Relaxed structures: P42/mnm MgF2(110) on R-3m CdCl2(0001)

4 cells of MgF2(110) on 6 of CdCl2(0001), with [1-10] along [10-10]; the film is strained by +2.5% and −4.8% in the plane and +1.5% along its normal. The learned potential PET-MAD placed the film on the substrate, for up to three pairs of terminations. DFT then relaxed up to 6 Å on each side of the interface, with the rest of the substrate held and the rest of the film rigid, and the same atoms of each slab alone.

The interface (24 Cd, 48 Cl, 96 F and 48 Mg atoms), relaxed in r2SCAN+rVV10:
216
Lattice="0 6.6513 0 -11.5204 0 0 0 0 56" pbc="T T F"
Cl -9.603 1.107 7.14
Cl -5.763 1.107 7.14
Cl -1.923 1.107 7.14
Cl -7.683 4.432 7.14
Cl -3.843 4.432 7.14
Cl -0.003 4.432 7.14
Cd -9.602 3.325 8.583
Cd -5.762 3.325 8.583
Cd -1.922 3.325 8.583
Cd -7.682 6.651 8.583
Cd -3.842 6.651 8.583
Cd -0.002 6.651 8.583
Cl -7.683 2.217 10.019
Cl -3.843 2.217 10.019
Cl -0.003 2.217 10.019
Cl -9.603 5.542 10.019
Cl -5.763 5.542 10.019
Cl -1.923 5.542 10.019
Cl -7.68 0 12.981
Cl -3.84 0 12.981
Cl 0 0 12.981
Cl -9.6 3.326 12.981
Cl -5.76 3.326 12.981
Cl -1.92 3.326 12.981
Cd -7.68 2.217 14.42
Cd -3.84 2.217 14.42
Cd 0 2.217 14.42
Cd -9.6 5.543 14.42
Cd -5.76 5.543 14.42
Cd -1.92 5.543 14.42
Cl -9.6 1.109 15.86
Cl -5.76 1.109 15.86
Cl -1.92 1.109 15.86
Cl -7.68 4.434 15.86
Cl -3.84 4.434 15.86
Cl 0 4.434 15.86
Cl -7.68 2.217 18.773
Cl -3.84 2.217 18.773
Cl 0 2.217 18.773
Cl -9.6 5.543 18.773
Cl -5.76 5.543 18.773
Cl -1.92 5.543 18.773
Cd -9.6 1.109 20.212
Cd -5.76 1.109 20.212
Cd -1.92 1.109 20.212
Cd -7.68 4.434 20.212
Cd -3.84 4.434 20.212
Cd 0 4.434 20.212
Cl -7.68 0 21.651
Cl -3.84 0 21.651
Cl 0 0 21.651
Cl -9.6 3.326 21.651
Cl -5.76 3.326 21.651
Cl -1.92 3.326 21.651
Cl -11.518 4.513 24.569
Cl -7.674 4.513 24.57
Cl -3.836 4.517 24.569
Cl -9.596 1.035 24.664
Cl -5.756 1.046 24.668
Cl -1.919 1.046 24.668
Cd -9.596 3.327 25.895
Cd -5.757 3.337 25.9
Cd -1.914 3.336 25.901
Cd -11.518 0.007 26.19
Cd -7.676 0.008 26.193
Cd -3.837 0.014 26.194
Cl -11.508 2.31 27.429
Cl -7.686 2.314 27.429
Cl -3.834 2.331 27.428
Cl -9.597 5.424 27.503
Cl -5.752 5.442 27.503
Cl -1.921 5.44 27.504
F -3.91 0.462 29.698
F -6.795 0.562 29.705
F -1.026 0.59 29.706
F -9.671 0.687 29.71
Mg -11.11 0.593 30.895
Mg -8.232 0.59 30.895
Mg -5.35 0.57 30.885
Mg -2.471 0.572 30.887
F -11.114 2.643 30.946
F -8.226 2.642 30.939
F -5.348 2.634 30.868
F -2.474 2.635 30.877
F -11.109 5.179 30.88
F -8.233 5.178 30.889
F -2.467 5.172 30.946
F -5.353 5.171 30.953
Mg -9.67 3.909 31.088
Mg -6.79 3.906 31.091
Mg -3.91 3.904 31.09
Mg -1.03 3.907 31.091
F -9.671 0.558 32.308
F -6.788 0.586 32.305
F -3.911 0.607 32.301
F -1.032 0.58 32.306
F -9.67 3.92 33.019
F -6.79 3.901 33.02
F -3.91 3.887 33.019
F -1.031 3.906 33.02
Mg -9.67 0.575 34.285
Mg -6.79 0.58 34.283
Mg -3.91 0.584 34.281
Mg -1.03 0.579 34.284
F -11.108 1.911 34.312
F -8.233 1.912 34.313
F -5.352 1.913 34.321
F -2.468 1.913 34.319
Mg -11.11 3.903 34.344
Mg -8.23 3.903 34.344
Mg -5.35 3.905 34.344
Mg -2.47 3.905 34.344
F -11.113 5.896 34.32
F -8.227 5.896 34.319
F -5.348 5.898 34.31
F -2.474 5.897 34.311
F -9.67 3.904 35.639
F -6.79 3.904 35.639
F -3.91 3.904 35.639
F -1.03 3.904 35.639
F -9.67 0.58 36.304
F -6.79 0.58 36.304
F -3.91 0.58 36.304
F -1.03 0.58 36.304
Mg -11.11 0.579 37.616
Mg -8.23 0.579 37.616
Mg -5.35 0.579 37.616
Mg -2.47 0.579 37.616
F -11.11 2.577 37.616
F -8.23 2.577 37.616
F -5.35 2.577 37.616
F -2.47 2.577 37.616
Mg -9.67 3.904 37.616
Mg -6.79 3.904 37.616
Mg -3.91 3.904 37.616
Mg -1.03 3.904 37.616
F -11.11 5.231 37.616
F -8.23 5.231 37.616
F -5.35 5.231 37.616
F -2.47 5.231 37.616
F -9.67 0.578 38.929
F -6.79 0.578 38.929
F -3.91 0.578 38.929
F -1.03 0.578 38.929
F -9.67 3.906 39.594
F -6.79 3.906 39.594
F -3.91 3.906 39.594
F -1.03 3.906 39.594
Mg -9.67 0.579 40.907
Mg -6.79 0.579 40.907
Mg -3.91 0.579 40.907
Mg -1.03 0.579 40.907
F -11.11 1.906 40.907
F -8.23 1.906 40.907
F -5.35 1.906 40.907
F -2.47 1.906 40.907
Mg -11.11 3.904 40.907
Mg -8.23 3.904 40.907
Mg -5.35 3.904 40.907
Mg -2.47 3.904 40.907
F -11.11 5.903 40.907
F -8.23 5.903 40.907
F -5.35 5.903 40.907
F -2.47 5.903 40.907
F -9.67 3.904 42.22
F -6.79 3.904 42.22
F -3.91 3.904 42.22
F -1.03 3.904 42.22
F -9.67 0.58 42.885
F -6.79 0.58 42.885
F -3.91 0.58 42.885
F -1.03 0.58 42.885
Mg -11.111 0.58 44.169
Mg -8.231 0.58 44.169
Mg -5.35 0.58 44.169
Mg -2.47 0.58 44.169
F -11.112 2.572 44.211
F -8.232 2.572 44.211
F -5.352 2.572 44.211
F -2.472 2.572 44.211
F -11.112 5.237 44.213
F -8.232 5.237 44.213
F -5.352 5.237 44.213
F -2.472 5.237 44.213
Mg -9.672 3.904 44.251
Mg -6.792 3.904 44.251
Mg -3.912 3.904 44.251
Mg -1.032 3.904 44.251
F -9.67 0.584 45.493
F -6.79 0.584 45.493
F -3.91 0.584 45.493
F -1.03 0.584 45.493
F -9.668 3.902 46.239
F -6.788 3.902 46.239
F -3.908 3.902 46.239
F -1.028 3.902 46.239
Mg -9.672 0.58 47.406
Mg -6.791 0.58 47.406
Mg -3.911 0.58 47.406
Mg -1.031 0.58 47.406
F -11.112 1.845 47.63
F -8.232 1.845 47.63
F -5.352 1.845 47.63
F -2.472 1.845 47.63
F -11.113 5.966 47.622
F -8.232 5.966 47.622
F -5.352 5.966 47.622
F -2.472 5.966 47.622
Mg -11.109 3.905 47.659
Mg -8.229 3.905 47.659
Mg -5.349 3.905 47.659
Mg -2.469 3.905 47.659
F -9.669 3.909 48.855
F -6.789 3.909 48.855
F -3.909 3.909 48.855
F -1.028 3.909 48.855

The strained slab of P42/mnm MgF2(110) alone (96 F and 48 Mg atoms), relaxed in r2SCAN+rVV10:
144
Lattice="0 6.6513 0 -11.5204 0 0 0 0 33.6" pbc="T T F"
F -9.67 0.58 7.211
F -6.79 0.58 7.211
F -3.91 0.582 7.211
F -1.03 0.581 7.211
Mg -11.11 0.58 8.393
Mg -8.23 0.58 8.393
Mg -5.35 0.58 8.393
Mg -2.47 0.58 8.393
F -11.11 2.641 8.445
F -8.23 2.641 8.445
F -5.35 2.641 8.445
F -2.47 2.641 8.446
F -11.11 5.17 8.445
F -8.23 5.17 8.445
F -5.35 5.17 8.444
F -2.47 5.17 8.444
Mg -9.67 3.905 8.648
Mg -6.79 3.906 8.648
Mg -3.91 3.905 8.648
Mg -1.03 3.906 8.648
F -9.67 0.58 9.825
F -6.79 0.579 9.825
F -3.91 0.579 9.825
F -1.03 0.58 9.825
F -9.67 3.904 10.567
F -6.79 3.905 10.567
F -3.91 3.905 10.567
F -1.03 3.904 10.567
Mg -9.67 0.579 11.808
Mg -6.79 0.579 11.808
Mg -3.91 0.579 11.808
Mg -1.03 0.579 11.808
F -11.11 1.912 11.848
F -8.23 1.912 11.848
F -5.35 1.912 11.849
F -2.47 1.912 11.848
F -11.11 5.896 11.85
F -8.23 5.896 11.85
F -5.35 5.896 11.85
Mg -11.11 3.904 11.888
Mg -8.23 3.904 11.888
Mg -5.35 3.904 11.888
Mg -2.47 3.904 11.888
F -2.47 5.896 11.85
F -9.67 3.903 13.176
F -6.79 3.903 13.176
F -3.91 3.903 13.176
F -1.03 3.903 13.176
F -9.67 0.579 13.841
F -6.79 0.579 13.841
F -3.91 0.579 13.841
F -1.029 0.579 13.841
Mg -11.11 0.578 15.154
Mg -8.23 0.578 15.154
Mg -5.35 0.578 15.154
Mg -2.47 0.578 15.154
F -11.11 2.576 15.154
F -8.23 2.576 15.154
F -5.35 2.576 15.154
F -2.47 2.576 15.154
Mg -9.67 3.904 15.154
Mg -6.79 3.904 15.154
Mg -3.909 3.904 15.154
Mg -1.029 3.904 15.154
F -11.11 5.231 15.154
F -8.23 5.231 15.154
F -5.35 5.231 15.154
F -2.47 5.231 15.154
F -9.67 0.577 16.467
F -6.79 0.577 16.467
F -3.91 0.577 16.467
F -1.03 0.577 16.467
F -9.67 3.905 17.132
F -6.79 3.905 17.132
F -3.91 3.905 17.132
F -1.029 3.905 17.132
Mg -9.67 0.578 18.445
Mg -6.79 0.578 18.445
Mg -3.909 0.578 18.445
Mg -1.029 0.578 18.445
F -11.11 1.905 18.445
F -8.23 1.905 18.445
F -5.35 1.905 18.445
F -2.47 1.905 18.445
Mg -11.11 3.904 18.445
Mg -8.23 3.904 18.445
Mg -5.35 3.904 18.445
Mg -2.47 3.904 18.445
F -11.11 5.902 18.445
F -8.23 5.902 18.445
F -5.35 5.902 18.445
F -2.47 5.902 18.445
F -9.67 3.903 19.758
F -6.79 3.903 19.758
F -3.91 3.903 19.758
F -1.03 3.903 19.758
F -9.67 0.579 20.422
F -6.79 0.579 20.422
F -3.91 0.579 20.422
F -1.029 0.579 20.422
Mg -11.11 0.579 21.707
Mg -8.23 0.579 21.707
Mg -5.35 0.579 21.707
Mg -2.47 0.579 21.707
F -11.112 2.571 21.749
F -8.232 2.571 21.749
F -5.352 2.571 21.749
F -2.471 2.571 21.749
Mg -9.671 3.903 21.788
Mg -6.791 3.903 21.788
Mg -3.911 3.903 21.788
Mg -1.031 3.903 21.788
F -11.112 5.236 21.751
F -8.232 5.236 21.751
F -5.351 5.236 21.751
F -2.471 5.236 21.751
F -9.67 0.584 23.031
F -6.79 0.584 23.031
F -3.91 0.584 23.031
F -1.03 0.584 23.031
F -9.668 3.901 23.777
F -6.788 3.901 23.777
F -3.908 3.901 23.777
F -1.028 3.901 23.777
Mg -9.671 0.579 24.943
Mg -6.791 0.579 24.943
Mg -3.911 0.579 24.943
Mg -1.031 0.579 24.943
F -11.112 1.844 25.167
F -8.232 1.844 25.167
F -5.352 1.844 25.167
F -2.471 1.844 25.167
Mg -11.108 3.904 25.196
Mg -8.228 3.904 25.196
Mg -5.348 3.904 25.196
Mg -2.468 3.904 25.196
F -11.112 5.965 25.159
F -8.232 5.965 25.159
F -5.352 5.965 25.159
F -2.472 5.965 25.159
F -9.668 3.909 26.392
F -6.788 3.909 26.392
F -3.908 3.909 26.392
F -1.028 3.909 26.392
